Relaxed structures: Fm-3m LiBr(100) on F-43m GaP(100)

2 cells of LiBr(100) on 2 of GaP(100), with [010] along [001]; the film is strained by −0.1% and −0.1% in the plane and +0.3% along its normal. The learned potential PET-MAD placed the film on the substrate, for up to three pairs of terminations. DFT then relaxed up to 6 Å on each side of the interface, with the rest of the substrate held and the rest of the film rigid, and the same atoms of each slab alone.

The interface (14 Br, 14 Ga, 14 Li and 14 P atoms), relaxed in r2SCAN+rVV10:
56
Lattice="3.8427 3.8427 0 -3.8427 3.8427 0 0 0 50.4" pbc="T T F"
Ga 1.922 1.923 7.394
P -1.916 3.591 7.525
P 1.925 4.096 7.525
Ga -3.838 3.842 8.972
Ga 0.003 3.841 8.973
P 0.007 1.92 10.357
P -0.002 5.763 10.355
Ga -1.92 1.922 11.704
Ga -1.917 5.763 11.711
P -1.921 3.843 13.065
P 1.921 3.843 13.065
Ga 0 0 14.423
Ga 0 3.843 14.423
P 0 1.921 15.782
P 0 5.764 15.782
Ga -1.921 1.921 17.14
Ga 1.921 1.921 17.14
P -1.921 3.843 18.499
P 1.921 3.843 18.499
Ga 0 -0.001 19.863
Ga 0 3.844 19.854
P 0 1.929 21.215
P 0 5.757 21.219
Ga -1.921 1.923 22.59
Ga 1.92 1.922 22.59
P -2.169 3.844 23.994
P 2.169 3.844 23.994
Ga 0 3.841 24.449
Br 0 2.02 26.726
Li -2.15 3.848 26.661
Li 2.15 3.845 26.66
Br 0 5.669 26.726
Li 0.001 1.98 29.445
Br -1.955 3.846 29.422
Br 1.955 3.846 29.422
Li 0.001 5.715 29.442
Br 0 1.925 32.144
Li -1.922 3.846 32.144
Li 1.921 3.846 32.144
Br 0 5.768 32.144
Li 0 1.925 34.873
Br -1.922 3.846 34.873
Br 1.921 3.846 34.873
Li 0 5.768 34.873
Br 0 1.925 37.602
Li -1.922 3.846 37.602
Li 1.921 3.846 37.602
Br 0 5.768 37.602
Br -1.92 3.843 40.287
Br 1.923 3.843 40.287
Li 0.012 1.932 40.372
Li 0.012 5.775 40.372
Li -1.92 3.848 42.851
Li 1.923 3.848 42.851
Br 0.001 1.921 43.086
Br 0.001 5.764 43.086

The strained slab of Fm-3m LiBr(100) alone (14 Br and 14 Li atoms), relaxed in r2SCAN+rVV10:
28
Lattice="3.8427 3.8427 0 -3.8427 3.8427 0 0 0 30.24" pbc="T T F"
Br 0.001 1.923 6.907
Br 0.001 5.766 6.907
Li -1.921 3.847 7.143
Li 1.921 3.847 7.143
Li -0.002 1.928 9.621
Li -0.002 5.771 9.621
Br -1.922 3.847 9.706
Br 1.921 3.847 9.706
Br -0.002 1.927 12.39
Li -1.923 3.849 12.39
Li 1.92 3.849 12.39
Br -0.002 5.77 12.39
Li -0.002 1.927 15.12
Br -1.923 3.849 15.12
Br 1.92 3.849 15.12
Li -0.002 5.77 15.12
Br -0.002 1.927 17.849
Li -1.923 3.849 17.849
Li 1.92 3.849 17.849
Br -0.002 5.77 17.849
Br -1.921 3.846 20.534
Br 1.922 3.846 20.534
Li 0.01 1.934 20.618
Li 0.011 5.777 20.618
Li -1.921 3.85 23.097
Li 1.921 3.85 23.097
Br 0 1.923 23.333
Br 0 5.766 23.333

The interface (14 Br, 14 Ga, 14 Li and 14 P atoms), relaxed in r2SCAN+rVV10:
56
Lattice="3.8427 3.8427 0 -3.8427 3.8427 0 0 0 51.84" pbc="T T F"
P -1.919 3.831 6.64
Ga -3.376 3.841 8.333
Ga -0.467 3.842 8.337
P 0.002 1.92 9.615
P 0 5.765 9.615
Ga 1.923 1.947 10.995
Ga 1.922 5.737 10.993
P -1.922 3.842 12.337
P 1.921 3.842 12.364
Ga 0 0 13.704
Ga 0 3.843 13.704
P 0 1.921 15.062
P 0 5.764 15.062
Ga -1.921 1.921 16.421
Ga 1.921 1.921 16.421
P -1.921 3.843 17.779
P 1.921 3.843 17.779
Ga 0 0 19.138
Ga 0 3.843 19.138
P -0.024 1.922 20.505
P 0.024 5.764 20.488
Ga -1.907 5.765 21.801
Ga 1.9 5.765 21.908
P 1.972 3.785 23.23
P -1.871 3.902 23.23
Ga 0.058 0.446 24.52
Ga 0.057 3.398 24.519
P -0.624 1.923 26.051
Br 2.088 3.835 28.818
Br -1.754 3.87 28.815
Li 0.191 1.932 28.895
Li 0.186 5.778 29.041
Li 2.093 3.848 31.522
Li -1.748 3.856 31.521
Br 0.168 1.93 31.576
Br 0.175 5.773 31.607
Li 0.171 1.931 34.302
Br -1.751 3.852 34.302
Br 2.092 3.852 34.302
Li 0.171 5.774 34.302
Br 0.171 1.931 37.032
Li -1.751 3.852 37.032
Li 2.092 3.852 37.032
Br 0.171 5.774 37.032
Li 0.171 1.931 39.761
Br -1.751 3.852 39.761
Br 2.092 3.852 39.761
Li 0.171 5.774 39.761
Br 0.173 1.928 42.446
Br 0.173 5.77 42.446
Li -1.739 3.859 42.531
Li 2.104 3.859 42.531
Li 0.172 1.932 45.01
Li 0.172 5.775 45.01
Br -1.75 3.848 45.245
Br 2.093 3.848 45.245
